Relaxed structures: I41/amd Mo2N(101) on Pbca HfO2(011)

3 cells of Mo2N(101) on 1 of HfO2(011), with [11-1] along [100]; the film is strained by +2.3% and −3.5% in the plane and +0.2% along its normal. The learned potential PET-MAD placed the film on the substrate, for up to three pairs of terminations. DFT then relaxed up to 6 Å on each side of the interface, with the rest of the substrate held and the rest of the film rigid, and the same atoms of each slab alone.

The interface (32 Hf, 48 Mo, 24 N and 64 O atoms), relaxed in r2SCAN+rVV10:
168
Lattice="5.037 0 0 0 11.2489 0 0 0 46.08" pbc="T T F"
O 0.531 0.666 6.51
O 2.388 6.559 6.649
Hf 1.381 4.963 7.213
O 2.559 3.293 7.296
Hf 4.285 10.659 7.301
O 0.095 3.296 7.414
O 0.124 8.842 7.447
O 2.68 9.297 7.589
O 4.642 5.66 7.856
Hf 3.68 7.471 7.898
Hf 1.297 1.777 7.997
O 3.07 0.688 8.222
Hf 3.849 3.843 8.889
O 2.065 5.073 9.048
O 0.369 11.083 8.99
Hf 1.353 9.248 9.193
O 2.563 7.576 9.674
O 0.026 7.657 9.658
O 0.064 2.301 9.752
O 2.558 2.433 9.93
Hf 3.752 0.721 10.242
O 3.097 10.027 10.183
O 4.475 5.002 10.52
Hf 1.214 6.138 10.588
Hf 3.833 8.391 11.275
O 0.644 9.457 11.266
Hf 1.23 2.569 11.59
O 1.879 4.489 11.703
O 2.506 0.842 11.905
O 5.025 0.785 12.014
O 2.506 6.882 12.122
O 5.025 6.825 12.231
O 4.375 3.171 12.45
Hf 3.749 5.109 12.529
O 3.181 9.522 12.829
Hf 1.288 10.563 12.853
Hf 3.749 1.519 13.593
O 1.856 2.561 13.617
Hf 1.288 6.974 13.917
O 0.662 8.912 13.996
O 0.012 5.258 14.215
O 2.531 5.201 14.324
O 0.012 0.049 14.432
O 2.531 11.241 14.541
O 3.181 7.588 14.76
Hf 3.807 9.525 14.839
O 4.375 2.689 15.139
Hf 1.23 3.731 15.163
Hf 3.807 5.936 15.903
O 0.662 6.977 15.927
Hf 1.23 0.142 16.227
O 1.856 2.079 16.306
O 2.506 9.674 16.525
O 5.025 9.617 16.634
O 2.506 4.465 16.742
O 5.025 4.408 16.851
O 4.375 0.755 17.07
Hf 3.749 2.692 17.149
O 3.181 7.105 17.449
Hf 1.288 8.147 17.473
O 1.856 0.144 18.236
Hf 3.749 10.352 18.213
Hf 1.288 4.558 18.537
O 0.662 6.495 18.616
O 0.012 2.841 18.835
O 2.531 2.785 18.944
O 0.012 8.881 19.052
O 2.536 8.826 19.165
O 3.166 5.169 19.388
Hf 3.813 7.107 19.454
O 4.377 0.269 19.76
Hf 1.222 1.304 19.778
Hf 3.788 3.519 20.534
O 0.62 4.557 20.594
Hf 1.261 8.973 20.857
O 1.875 10.915 20.924
O 2.524 7.241 21.145
O 0.02 7.24 21.192
O 2.496 2.042 21.373
O 5.009 1.975 21.49
O 4.458 9.631 21.741
Hf 3.749 0.274 21.8
O 3.086 4.62 22.086
Hf 1.287 5.758 22.109
Hf 3.807 7.917 22.817
O 1.932 8.983 22.88
Hf 1.302 2.017 23.146
O 2.506 0.336 23.517
O 0.646 3.964 23.464
O 4.982 6.372 23.502
O 4.969 0.495 23.606
O 2.499 6.519 23.767
Hf 3.781 4.789 24.066
O 2.961 2.833 24.205
Hf 1.146 10.185 24.321
O 4.516 9.003 24.378
Mo 3.58 0.923 25.424
Mo 1.26 3.587 25.568
Mo 2.153 7.268 25.678
N 4.613 4.412 26.109
Mo 4.455 8.574 26.413
Mo 1.12 1.348 26.58
Mo 2.917 5.179 26.783
Mo 1.928 10.012 27.106
N 3.002 0.642 27.352
Mo 3.778 2.645 27.384
Mo 0.228 6.142 27.424
N 1.243 8.014 27.39
N 3.612 9.251 28.153
N 0.33 1.714 28.432
Mo 4.659 11.011 28.355
Mo 1.08 3.635 28.523
N 1.95 5.501 28.519
Mo 2.935 7.342 28.483
Mo 0.259 8.513 29.241
Mo 2.108 0.97 29.275
Mo 3.77 4.706 29.379
Mo 4.373 2.165 30.238
Mo 2.718 9.677 30.201
Mo 0.987 5.913 30.26
Mo 1.695 3.363 31.136
Mo 3.374 7.112 31.136
Mo 0.016 10.862 31.136
N 1.101 1.378 31.151
N 2.78 5.128 31.151
N 4.459 8.877 31.151
Mo 2.795 0.627 32.115
N 3.394 2.608 32.092
Mo 4.474 4.377 32.115
N 0.036 6.357 32.092
Mo 1.116 8.126 32.115
N 1.715 10.107 32.092
Mo 0.087 1.841 32.99
Mo 1.766 5.591 32.99
Mo 3.445 9.341 32.99
Mo 2.527 2.989 34.009
Mo 4.206 6.738 34.009
Mo 0.848 10.488 34.009
Mo 3.17 0.454 34.89
N 4.249 2.223 34.938
Mo 4.849 4.204 34.89
N 0.891 5.972 34.938
Mo 1.491 7.953 34.89
N 2.57 9.722 34.938
N 1.545 3.429 35.815
N 3.224 7.178 35.815
N 4.903 10.928 35.815
Mo 0.936 1.449 35.884
Mo 2.615 5.199 35.884
Mo 4.294 8.949 35.884
Mo 3.269 2.656 36.811
Mo 4.948 6.405 36.811
Mo 1.59 10.155 36.811
Mo 3.99 0.092 37.722
Mo 0.632 3.841 37.722
Mo 2.312 7.591 37.722
Mo 1.511 1.193 38.562
Mo 3.19 4.943 38.562
Mo 4.869 8.693 38.562
N 2.246 3.113 38.724
N 3.925 6.862 38.724
N 0.567 10.612 38.724
Mo 3.979 2.346 39.339
Mo 0.621 6.095 39.339
Mo 2.3 9.845 39.339
N 3.147 0.469 39.603
N 4.826 4.219 39.603
N 1.468 7.968 39.603

The slab of Pbca HfO2(011) alone (32 Hf and 64 O atoms), relaxed in r2SCAN+rVV10:
96
Lattice="5.037 0 0 0 11.2489 0 0 0 32" pbc="T T F"
O 0.531 0.666 6.978
O 2.388 6.559 7.117
Hf 1.381 4.963 7.681
O 2.559 3.293 7.764
Hf 4.285 10.659 7.769
O 0.095 3.296 7.882
O 0.124 8.842 7.915
O 2.68 9.297 8.057
O 4.642 5.66 8.324
Hf 3.68 7.471 8.366
Hf 1.297 1.777 8.465
O 3.07 0.688 8.69
Hf 3.849 3.843 9.357
O 2.065 5.073 9.515
O 0.369 11.083 9.458
Hf 1.353 9.248 9.661
O 2.563 7.576 10.142
O 0.026 7.657 10.126
O 0.064 2.301 10.22
O 2.558 2.433 10.398
Hf 3.752 0.721 10.71
O 3.097 10.027 10.651
O 4.475 5.002 10.988
Hf 1.214 6.138 11.056
Hf 3.833 8.391 11.743
O 0.644 9.457 11.734
Hf 1.23 2.569 12.058
O 1.879 4.489 12.171
O 2.506 0.842 12.373
O 5.025 0.785 12.482
O 2.506 6.882 12.59
O 5.025 6.825 12.699
O 4.375 3.171 12.918
Hf 3.749 5.109 12.997
O 3.181 9.522 13.297
Hf 1.288 10.563 13.321
Hf 3.749 1.519 14.061
O 1.856 2.561 14.085
Hf 1.288 6.974 14.385
O 0.662 8.912 14.464
O 0.012 5.258 14.683
O 2.531 5.201 14.792
O 0.012 0.049 14.9
O 2.531 11.241 15.009
O 3.181 7.588 15.227
Hf 3.807 9.525 15.307
O 4.375 2.689 15.607
Hf 1.23 3.731 15.631
Hf 3.807 5.936 16.371
O 0.662 6.977 16.395
Hf 1.23 0.142 16.695
O 1.856 2.079 16.774
O 2.506 9.674 16.993
O 5.025 9.617 17.102
O 2.506 4.465 17.21
O 5.025 4.408 17.319
O 4.375 0.755 17.538
Hf 3.749 2.692 17.617
O 3.181 7.105 17.917
Hf 1.288 8.147 17.941
O 1.856 0.144 18.704
Hf 3.749 10.352 18.681
Hf 1.288 4.558 19.005
O 0.662 6.495 19.084
O 0.012 2.841 19.303
O 2.531 2.785 19.412
O 0.012 8.881 19.52
O 2.551 8.81 19.627
O 3.162 5.17 19.825
Hf 3.809 7.087 19.943
O 4.386 0.216 20.262
Hf 1.208 1.276 20.257
Hf 3.823 3.527 20.952
O 0.566 4.658 21.011
Hf 1.288 8.935 21.287
O 1.933 10.882 21.347
O 2.48 7.22 21.601
O 4.975 7.356 21.777
O 5.017 2.005 21.877
O 2.478 2.089 21.854
Hf 3.687 0.413 22.337
O 2.972 4.586 22.489
O 4.674 9.825 22.532
Hf 1.189 5.815 22.645
O 1.967 8.967 23.306
Hf 3.744 7.881 23.53
Hf 1.353 2.191 23.625
O 0.383 4 23.658
O 2.352 0.367 23.919
O 4.908 0.815 24.085
O 4.943 6.368 24.117
O 2.478 6.364 24.235
Hf 0.75 10.251 24.228
Hf 3.655 4.698 24.331
O 2.635 3.104 24.88
O 4.502 8.998 25.013

The strained slab of I41/amd Mo2N(101) alone (48 Mo and 24 N atoms), relaxed in r2SCAN+rVV10:
72
Lattice="5.037 0 0 0 11.2489 0 0 0 28" pbc="T T F"
N 3.788 3.369 7.051
Mo 2.951 7.148 7.067
Mo 4.616 10.852 7.058
Mo 0.648 3.535 7.268
Mo 3.103 4.903 8.049
N 3.11 0.258 8.085
Mo 1.255 1.099 8.116
Mo 4.703 8.605 8.086
N 1.523 7.809 8.182
Mo 3.693 2.239 8.744
Mo 0.354 6.067 8.777
Mo 2.003 9.807 8.782
N 0.27 1.547 9.812
Mo 1.034 3.486 9.758
N 2.005 5.289 9.78
Mo 2.755 7.227 9.835
N 3.668 9.045 9.78
Mo 4.394 10.966 9.779
Mo 3.762 4.52 10.696
Mo 2.034 0.775 10.75
Mo 0.369 8.281 10.758
Mo 4.311 2.015 11.621
Mo 0.977 5.773 11.619
Mo 2.648 9.505 11.615
N 1.069 1.213 12.542
Mo 1.663 3.197 12.527
N 2.748 4.962 12.542
Mo 3.342 6.947 12.527
N 4.427 8.712 12.542
Mo 5.021 10.696 12.527
Mo 2.763 0.461 13.506
N 3.361 2.442 13.484
Mo 4.442 4.211 13.506
N 0.004 6.192 13.484
Mo 1.084 7.961 13.506
N 1.683 9.941 13.484
Mo 0.055 1.676 14.381
Mo 1.734 5.426 14.381
Mo 3.413 9.175 14.381
Mo 2.495 2.823 15.4
Mo 4.174 6.573 15.4
Mo 0.816 10.322 15.4
Mo 3.138 0.289 16.282
N 4.216 2.057 16.329
Mo 4.817 4.038 16.282
N 0.859 5.807 16.329
Mo 1.459 7.788 16.282
N 2.538 9.557 16.329
N 1.513 3.263 17.206
N 3.192 7.013 17.206
N 4.871 10.762 17.206
Mo 0.904 1.284 17.276
Mo 2.583 5.034 17.276
Mo 4.262 8.783 17.276
Mo 3.237 2.49 18.203
Mo 4.916 6.24 18.203
Mo 1.558 9.989 18.203
Mo 0.6 3.676 19.113
Mo 2.279 7.426 19.113
Mo 3.958 11.175 19.113
Mo 1.479 1.028 19.953
Mo 3.158 4.777 19.953
Mo 4.837 8.527 19.953
N 2.214 2.947 20.115
N 3.893 6.697 20.115
N 0.535 10.447 20.115
Mo 3.947 2.18 20.73
Mo 0.589 5.93 20.73
Mo 2.268 9.68 20.73
N 3.115 0.303 20.994
N 4.794 4.053 20.994
N 1.436 7.803 20.994

The interface (32 Hf, 48 Mo, 24 N and 64 O atoms), relaxed in r2SCAN+rVV10:
168
Lattice="5.037 0 0 0 11.2489 0 0 0 48" pbc="T T F"
O 0.531 0.666 7.378
O 2.388 6.559 7.518
Hf 1.381 4.963 8.081
O 2.559 3.293 8.165
Hf 4.285 10.659 8.169
O 0.095 3.296 8.282
O 0.124 8.842 8.315
O 2.68 9.297 8.457
O 4.642 5.66 8.725
Hf 3.68 7.471 8.766
Hf 1.297 1.777 8.865
O 3.07 0.688 9.09
Hf 3.849 3.843 9.757
O 2.065 5.073 9.916
O 0.369 11.083 9.858
Hf 1.353 9.248 10.061
O 2.563 7.576 10.542
O 0.026 7.657 10.526
O 0.064 2.301 10.621
O 2.558 2.433 10.798
Hf 3.752 0.721 11.11
O 3.097 10.027 11.051
O 4.475 5.002 11.388
Hf 1.214 6.138 11.457
Hf 3.833 8.391 12.143
O 0.644 9.457 12.134
Hf 1.23 2.569 12.459
O 1.879 4.489 12.572
O 2.506 0.842 12.773
O 5.025 0.785 12.882
O 2.506 6.882 12.991
O 5.025 6.825 13.099
O 4.375 3.171 13.318
Hf 3.749 5.109 13.397
O 3.181 9.522 13.698
Hf 1.288 10.563 13.721
Hf 3.749 1.519 14.461
O 1.856 2.561 14.485
Hf 1.288 6.974 14.785
O 0.662 8.912 14.865
O 0.012 5.258 15.083
O 2.531 5.201 15.192
O 0.012 0.049 15.3
O 2.531 11.241 15.409
O 3.181 7.588 15.628
Hf 3.807 9.525 15.707
O 4.375 2.689 16.008
Hf 1.23 3.731 16.031
Hf 3.807 5.936 16.771
O 0.662 6.977 16.795
Hf 1.23 0.142 17.096
O 1.856 2.079 17.174
O 2.506 9.674 17.393
O 5.025 9.617 17.502
O 2.506 4.465 17.61
O 5.025 4.408 17.719
O 4.375 0.755 17.938
Hf 3.749 2.692 18.017
O 3.181 7.105 18.317
Hf 1.288 8.147 18.341
O 1.856 0.144 19.105
Hf 3.749 10.352 19.081
Hf 1.288 4.558 19.405
O 0.662 6.495 19.485
O 0.012 2.841 19.703
O 2.531 2.785 19.812
O 0.012 8.881 19.921
O 2.539 8.799 20.048
O 3.164 5.182 20.274
Hf 3.809 7.102 20.345
O 4.38 0.235 20.635
Hf 1.22 1.3 20.631
Hf 3.827 3.559 21.404
O 0.621 4.632 21.397
Hf 1.235 8.961 21.729
O 1.914 10.88 21.724
O 2.491 7.243 22.061
O 2.513 2.082 22.219
O 4.978 7.266 22.184
O 0.012 1.984 22.267
Hf 3.714 0.355 22.672
O 4.54 9.741 22.824
O 3.055 4.548 23.024
Hf 1.238 5.733 23.041
Hf 3.672 7.893 23.817
O 1.833 8.954 23.763
O 0.46 4.028 23.948
Hf 1.386 2.214 23.954
O 2.334 0.379 24.207
O 4.92 0.946 24.504
O 4.979 6.472 24.625
O 2.443 6.248 24.728
Hf 0.825 10.349 24.852
Hf 3.851 4.718 25.045
O 4.212 9.146 25.281
O 2.766 2.947 25.447
N 0.291 4.106 26.501
Mo 1.21 6.134 26.608
Mo 4.434 2.098 26.695
N 2.066 7.92 26.683
N 3.794 0.256 26.761
Mo 2.955 9.719 26.879
Mo 1.93 3.368 27.46
Mo 3.693 7.098 27.699
Mo 0.538 10.853 27.766
Mo 4.472 4.5 28.358
Mo 2.871 0.74 28.545
Mo 1.157 8.241 28.534
Mo 0.176 1.957 29.228
Mo 1.832 5.667 29.153
Mo 3.534 9.439 29.341
N 1.151 3.754 29.415
N 2.91 7.439 29.505
N 4.572 11.236 29.555
N 3.475 4.962 30.333
N 1.825 1.205 30.393
N 0.176 8.684 30.4
Mo 2.878 2.996 30.454
Mo 4.613 6.681 30.489
Mo 1.227 10.469 30.541
Mo 3.595 0.444 31.312
Mo 0.175 4.146 31.269
Mo 1.937 7.91 31.297
Mo 1.059 1.536 32.296
Mo 2.738 5.285 32.296
Mo 4.417 9.035 32.296
N 2.787 0.766 33.192
Mo 3.381 2.751 33.177
N 4.466 4.516 33.192
Mo 0.023 6.5 33.177
N 1.108 8.265 33.192
Mo 1.702 10.25 33.177
N 0.042 1.996 34.133
N 1.721 5.745 34.133
N 3.4 9.495 34.133
Mo 4.481 0.015 34.156
Mo 1.123 3.765 34.156
Mo 2.802 7.514 34.156
Mo 1.773 1.229 35.031
Mo 3.452 4.979 35.031
Mo 0.094 8.729 35.031
Mo 4.371 2.314 36.053
Mo 1.013 6.064 36.053
Mo 2.692 9.813 36.053
Mo 1.691 3.511 36.841
Mo 3.37 7.261 36.841
Mo 0.012 11.01 36.841
N 1.062 1.543 36.971
N 2.741 5.293 36.971
N 4.42 9.042 36.971
N 3.366 2.761 37.871
N 0.008 6.511 37.871
N 1.687 10.261 37.871
Mo 2.728 0.797 38.005
Mo 4.407 4.547 38.005
Mo 1.049 8.297 38.005
Mo 0.094 1.977 38.822
Mo 1.773 5.727 38.822
Mo 3.452 9.477 38.822
Mo 2.441 3.177 39.677
Mo 4.12 6.927 39.677
Mo 0.762 10.677 39.677
Mo 3.495 0.456 40.472
Mo 0.137 4.206 40.472
Mo 1.816 7.956 40.472
N 4.044 2.464 40.675
N 0.686 6.214 40.675
N 2.365 9.963 40.675

The strained slab of I41/amd Mo2N(101) alone (48 Mo and 24 N atoms), relaxed in r2SCAN+rVV10:
72
Lattice="5.037 0 0 0 11.2489 0 0 0 28" pbc="T T F"
N 3.878 0.255 6.961
N 0.519 4.004 6.961
N 2.199 7.754 6.961
Mo 4.564 2.197 7.174
Mo 1.206 5.947 7.174
Mo 2.885 9.696 7.174
Mo 2.126 3.275 8.014
Mo 3.805 7.025 8.014
Mo 0.447 10.774 8.014
Mo 2.797 0.731 8.759
Mo 4.476 4.481 8.76
Mo 1.119 8.23 8.759
Mo 0.176 1.898 9.559
Mo 1.855 5.647 9.559
Mo 3.534 9.397 9.559
N 1.18 3.699 9.793
N 2.859 7.448 9.793
N 4.538 11.198 9.793
N 1.85 1.151 10.684
N 3.529 4.901 10.684
N 0.171 8.65 10.684
Mo 2.893 2.933 10.832
Mo 4.572 6.683 10.832
Mo 1.214 10.433 10.831
Mo 3.586 0.374 11.636
Mo 0.228 4.123 11.636
Mo 1.907 7.873 11.636
Mo 1.097 1.483 12.631
Mo 2.776 5.233 12.631
Mo 4.455 8.982 12.631
N 2.826 0.714 13.527
Mo 3.42 2.698 13.512
N 4.505 4.463 13.527
Mo 0.061 6.448 13.512
N 1.147 8.213 13.527
Mo 1.74 10.197 13.512
N 0.081 1.943 14.469
Mo 1.161 3.712 14.492
N 1.76 5.693 14.469
Mo 2.84 7.462 14.492
N 3.439 9.443 14.469
Mo 4.519 11.211 14.492
Mo 1.811 1.177 15.367
Mo 3.49 4.927 15.367
Mo 0.132 8.676 15.367
Mo 4.41 2.262 16.388
Mo 1.052 6.011 16.388
Mo 2.731 9.761 16.388
Mo 1.729 3.459 17.176
Mo 3.408 7.208 17.176
Mo 0.05 10.958 17.176
N 1.101 1.491 17.307
N 2.78 5.24 17.307
N 4.458 8.99 17.307
N 3.404 2.709 18.207
N 0.046 6.459 18.207
N 1.725 10.208 18.207
Mo 2.767 0.745 18.341
Mo 4.446 4.495 18.341
Mo 1.087 8.244 18.341
Mo 0.133 1.925 19.158
Mo 1.812 5.675 19.158
Mo 3.491 9.424 19.158
Mo 2.48 3.125 20.012
Mo 4.159 6.875 20.012
Mo 0.801 10.624 20.012
Mo 3.534 0.404 20.808
Mo 0.176 4.154 20.808
Mo 1.855 7.903 20.808
N 4.082 2.412 21.01
N 0.724 6.162 21.01
N 2.403 9.911 21.01

The interface (32 Hf, 48 Mo, 24 N and 64 O atoms), relaxed in r2SCAN+rVV10:
168
Lattice="5.037 0 0 0 11.2489 0 0 0 48" pbc="T T F"
O 0.531 0.666 7.438
O 2.388 6.559 7.578
Hf 1.381 4.963 8.141
O 2.559 3.293 8.225
Hf 4.285 10.659 8.229
O 0.095 3.296 8.342
O 0.124 8.842 8.375
O 2.68 9.297 8.517
O 4.642 5.66 8.785
Hf 3.68 7.471 8.826
Hf 1.297 1.777 8.925
O 3.07 0.688 9.15
Hf 3.849 3.843 9.817
O 0.369 11.083 9.918
O 2.065 5.073 9.976
Hf 1.353 9.248 10.122
O 2.563 7.576 10.602
O 0.026 7.657 10.586
O 0.064 2.301 10.681
O 2.558 2.433 10.858
O 3.097 10.027 11.112
Hf 3.752 0.721 11.17
O 4.475 5.002 11.448
Hf 1.214 6.138 11.517
Hf 3.833 8.391 12.203
O 0.644 9.457 12.194
Hf 1.23 2.569 12.519
O 1.879 4.489 12.632
O 2.506 0.842 12.834
O 5.025 0.785 12.942
O 2.506 6.882 13.051
O 5.025 6.825 13.159
O 4.375 3.171 13.378
Hf 3.749 5.109 13.457
O 3.181 9.522 13.758
Hf 1.288 10.563 13.781
Hf 3.749 1.519 14.522
O 1.856 2.561 14.545
Hf 1.288 6.974 14.846
O 0.662 8.912 14.925
O 0.012 5.258 15.143
O 2.531 5.201 15.252
O 0.012 0.049 15.361
O 2.531 11.241 15.469
O 3.181 7.588 15.688
Hf 3.807 9.525 15.767
O 4.375 2.689 16.068
Hf 1.23 3.731 16.091
Hf 3.807 5.936 16.832
O 0.662 6.977 16.855
Hf 1.23 0.142 17.156
O 1.856 2.079 17.235
O 2.506 9.674 17.453
O 5.025 9.617 17.562
O 2.506 4.465 17.671
O 5.025 4.408 17.779
O 4.375 0.755 17.998
Hf 3.749 2.692 18.077
O 3.181 7.105 18.378
Hf 1.288 8.147 18.401
Hf 3.749 10.352 19.142
O 1.856 0.144 19.165
Hf 1.288 4.558 19.466
O 0.662 6.495 19.545
O 0.012 2.841 19.764
O 2.531 2.785 19.872
O 0.012 8.881 19.981
O 2.54 8.799 20.1
O 3.167 5.179 20.341
Hf 3.809 7.102 20.407
O 4.374 0.254 20.685
Hf 1.223 1.295 20.69
Hf 3.829 3.551 21.457
O 0.628 4.625 21.471
Hf 1.237 8.957 21.773
O 1.914 10.876 21.779
O 2.499 7.236 22.115
O 0.018 1.982 22.345
O 2.522 2.075 22.262
O 4.983 7.242 22.252
Hf 3.727 0.344 22.735
O 4.516 9.716 22.792
O 3.041 4.514 23.105
Hf 1.245 5.75 23.111
O 1.818 8.936 23.797
Hf 3.688 7.926 23.881
Hf 1.399 2.234 24
O 0.449 4.05 24.041
O 2.356 0.408 24.248
O 4.967 0.963 24.625
O 5.005 6.491 24.729
O 2.475 6.281 24.783
Hf 0.875 10.342 24.902
Hf 3.834 4.724 25.093
O 4.174 9.262 25.269
O 2.743 2.963 25.549
N 0.194 4.157 26.634
Mo 1.183 6.179 26.676
N 1.957 7.984 26.735
N 3.623 0.308 26.819
Mo 4.402 2.111 26.796
Mo 2.849 9.742 26.974
N 2.833 5.24 27.497
Mo 1.848 3.368 27.598
N 1.159 1.456 27.676
Mo 3.645 7.155 27.779
N 4.601 8.946 27.843
Mo 0.316 10.839 27.85
Mo 4.532 4.467 28.526
Mo 2.854 0.755 28.632
Mo 1.216 8.159 28.649
Mo 1.786 5.621 29.4
Mo 0.146 1.957 29.469
Mo 3.481 9.45 29.555
Mo 2.453 3.155 30.383
N 3.516 4.915 30.411
Mo 4.129 6.879 30.364
Mo 0.786 10.645 30.446
N 1.846 1.173 30.47
N 0.174 8.654 30.458
N 0.796 6.127 31.344
Mo 3.554 0.415 31.406
N 4.14 2.401 31.379
Mo 0.192 4.156 31.357
Mo 1.871 7.893 31.41
N 2.462 9.895 31.416
Mo 0.878 1.605 32.269
Mo 2.557 5.355 32.269
Mo 4.236 9.104 32.269
Mo 3.318 2.752 33.288
Mo 4.997 6.502 33.288
Mo 1.639 10.252 33.288
Mo 3.961 0.218 34.169
N 0.009 1.983 34.184
Mo 0.603 3.968 34.169
N 1.688 5.732 34.184
Mo 2.282 7.717 34.169
N 3.367 9.482 34.184
Mo 1.703 1.232 35.148
N 2.301 3.212 35.125
Mo 3.382 4.981 35.148
N 3.981 6.962 35.125
Mo 0.024 8.731 35.148
N 0.623 10.712 35.125
Mo 4.096 2.412 36.078
Mo 0.738 6.162 36.078
Mo 2.417 9.911 36.078
Mo 1.35 3.639 36.909
Mo 3.029 7.389 36.909
Mo 4.708 11.139 36.909
Mo 2.299 0.963 37.857
N 3.047 2.879 37.859
Mo 3.978 4.712 37.857
N 4.726 6.629 37.859
Mo 0.62 8.462 37.857
N 1.368 10.378 37.859
Mo 4.758 2.122 38.87
Mo 1.4 5.871 38.87
Mo 3.079 9.621 38.87
N 3.641 0.373 39.413
N 0.283 4.123 39.413
N 1.962 7.873 39.413
Mo 2.105 3.299 39.564
Mo 3.784 7.049 39.564
Mo 0.426 10.798 39.564
Mo 2.208 1.005 40.572
Mo 3.887 4.755 40.572
Mo 0.529 8.504 40.572

The strained slab of I41/amd Mo2N(101) alone (48 Mo and 24 N atoms), relaxed in r2SCAN+rVV10:
72
Lattice="5.037 0 0 0 11.2489 0 0 0 28" pbc="T T F"
N 3.659 0.38 7.06
N 0.301 4.13 7.06
N 1.98 7.879 7.06
Mo 4.524 2.239 7.3
Mo 1.166 5.989 7.301
Mo 2.845 9.738 7.3
N 1.224 1.473 7.998
N 2.903 5.223 7.998
N 4.582 8.972 7.998
Mo 1.973 3.387 8.099
Mo 3.652 7.136 8.099
Mo 0.294 10.886 8.099
Mo 2.884 0.733 8.953
Mo 4.563 4.483 8.953
Mo 1.205 8.232 8.953
Mo 0.178 1.94 9.879
Mo 1.857 5.689 9.879
Mo 3.536 9.439 9.879
N 1.907 1.165 10.808
Mo 2.498 3.153 10.778
N 3.586 4.915 10.808
Mo 4.177 6.903 10.778
N 0.228 8.665 10.808
Mo 0.819 10.652 10.778
N 4.204 2.389 11.74
N 0.846 6.139 11.74
N 2.525 9.889 11.74
Mo 3.611 0.406 11.773
Mo 0.253 4.155 11.773
Mo 1.932 7.905 11.773
Mo 0.936 1.607 12.64
Mo 2.615 5.356 12.64
Mo 4.294 9.106 12.64
Mo 3.376 2.754 13.659
Mo 0.018 6.504 13.659
Mo 1.697 10.253 13.659
Mo 4.019 0.219 14.54
Mo 0.661 3.969 14.54
Mo 2.34 7.719 14.54
N 0.067 1.984 14.556
N 1.746 5.734 14.556
N 3.425 9.484 14.556
Mo 1.761 1.233 15.52
N 2.36 3.214 15.497
Mo 3.44 4.983 15.52
N 4.039 6.964 15.497
Mo 0.082 8.733 15.52
N 0.681 10.713 15.497
Mo 4.154 2.414 16.449
Mo 0.796 6.163 16.449
Mo 2.475 9.913 16.449
Mo 1.408 3.641 17.28
Mo 3.087 7.391 17.28
Mo 4.766 11.14 17.28
Mo 2.357 0.964 18.228
N 3.105 2.881 18.231
Mo 4.036 4.714 18.228
N 4.784 6.63 18.231
Mo 0.678 8.464 18.228
N 1.426 10.38 18.231
Mo 4.816 2.123 19.241
Mo 1.458 5.873 19.241
Mo 3.137 9.623 19.241
N 3.699 0.375 19.785
N 0.341 4.125 19.785
N 2.02 7.874 19.785
Mo 2.163 3.301 19.935
Mo 3.842 7.05 19.935
Mo 0.484 10.8 19.935
Mo 2.266 1.006 20.943
Mo 3.945 4.756 20.943
Mo 0.587 8.506 20.943
